Relaxed surfaces of Ba5Ag6C32 (P2/m)

Miller indices refer to the conventional cell with roughly a = 8.6 Å, b = 4.9 Å, c = 15.9 Å, beta = 100.3°. A slab's termination, or an adsorbate's site, needn't be the most stable one. Unless it was free, the lattice is the bulk crystal's, which may come from another functional.

A (001) slab (6 Ag, 5 Ba and 32 C atoms), relaxed in RPBE with the first 8 atoms held:
43
Lattice="4.9952 0 0 0 8.6462 0 0 0 29.4024" pbc="T T F"
Ba 2.498 0.024 13.336
Ba 0 4.346 13.34
Ag 0 1.46 15.325
Ag 2.498 5.785 15.327
Ag 2.498 2.897 16.011
Ag 0 7.22 16.011
Ag 2.498 0.008 16.695
Ag 0 4.333 16.697
Ba 0 0.101 8.013
C 2.498 1.548 10.535
C 0 2.987 10.528
C 1.251 3.704 10.534
C 3.744 3.704 10.534
C 1.25 5.138 10.535
C 3.745 5.138 10.535
C 0 5.855 10.531
C 2.498 7.294 10.529
C 1.25 0.827 10.569
C 3.745 0.827 10.569
C 0 1.547 10.597
C 2.498 2.986 10.567
C 2.498 5.856 10.565
C 0 7.295 10.594
C 1.25 8.015 10.567
C 3.745 8.015 10.567
Ba 0 1.429 18.655
Ba 2.498 5.754 18.656
C 2.498 2.78 21.534
C 0 4.221 21.534
C 0 7.103 21.533
C 0 8.544 21.55
C 2.498 8.544 21.533
C 1.249 0.619 21.551
C 3.746 0.619 21.551
C 1.249 2.059 21.553
C 3.746 2.059 21.553
C 0 2.781 21.555
C 2.498 4.22 21.551
C 1.249 4.942 21.552
C 3.746 4.942 21.552
C 1.249 6.382 21.553
C 3.747 6.382 21.553
C 2.498 7.104 21.555

A (001) slab with OH added as an adsorbate (6 Ag, 5 Ba, 32 C, 1 H and 1 O atoms), relaxed in RPBE with the first 26 atoms held:
45
Lattice="4.9952 0 0 0 8.6462 0 0 0 29.4024" pbc="T T F"
C 1.249 0.619 6.601
C 3.746 0.619 6.601
C 1.249 2.059 6.599
C 3.746 2.059 6.599
C 0 2.781 6.597
C 2.498 2.78 6.619
C 0 4.221 6.618
C 2.498 4.22 6.602
C 1.249 4.942 6.6
C 3.746 4.942 6.6
C 1.249 6.382 6.599
C 3.747 6.382 6.599
C 0 7.103 6.62
C 2.498 7.104 6.598
C 0 8.544 6.602
C 2.498 8.544 6.619
Ba 0 1.429 9.497
Ba 2.498 5.754 9.497
Ag 2.498 0.008 11.457
Ag 0 4.333 11.456
Ag 2.498 2.897 12.141
Ag 0 7.22 12.141
Ag 0 1.46 12.827
Ag 2.498 5.785 12.825
Ba 2.498 0.024 14.816
Ba 0 4.346 14.813
C 1.309 0.769 17.586
C 3.801 0.769 17.582
C 0.057 1.491 17.568
C 2.555 1.492 17.599
C 0.057 2.932 17.62
C 2.555 2.93 17.578
C 1.307 3.649 17.61
C 3.802 3.649 17.614
C 1.307 5.084 17.611
C 3.802 5.084 17.614
C 0.057 5.801 17.62
C 2.555 5.803 17.579
C 0.057 7.242 17.571
C 2.555 7.241 17.602
C 1.309 7.964 17.587
C 3.801 7.964 17.583
Ba 0.049 0.042 20.271
O 2.548 0.049 21.29
H 2.548 0.06 22.262

A (001) slab (6 Ag, 5 Ba and 32 C atoms), relaxed in RPBE with the first 26 atoms held:
43
Lattice="4.9952 0 0 0 8.6462 0 0 0 29.4024" pbc="T T F"
C 1.249 0.619 6.601
C 3.746 0.619 6.601
C 1.249 2.059 6.599
C 3.746 2.059 6.599
C 0 2.781 6.597
C 2.498 2.78 6.619
C 0 4.221 6.618
C 2.498 4.22 6.602
C 1.249 4.942 6.6
C 3.746 4.942 6.6
C 1.249 6.382 6.599
C 3.747 6.382 6.599
C 0 7.103 6.62
C 2.498 7.104 6.598
C 0 8.544 6.602
C 2.498 8.544 6.619
Ba 0 1.429 9.497
Ba 2.498 5.754 9.497
Ag 2.498 0.008 11.457
Ag 0 4.333 11.456
Ag 2.498 2.897 12.141
Ag 0 7.22 12.141
Ag 0 1.46 12.827
Ag 2.498 5.785 12.825
Ba 2.498 0.024 14.816
Ba 0 4.346 14.813
C 0.006 1.554 17.543
C 0.006 7.302 17.544
C 1.257 0.833 17.569
C 3.751 0.833 17.57
C 2.504 1.555 17.607
C 0.007 2.994 17.616
C 2.504 2.993 17.576
C 1.257 3.711 17.609
C 3.75 3.711 17.61
C 1.257 5.145 17.606
C 3.751 5.146 17.607
C 0.007 5.862 17.61
C 2.504 5.863 17.576
C 2.504 7.3 17.613
C 1.256 8.023 17.572
C 3.752 8.023 17.572
Ba 0.008 0.103 20.121
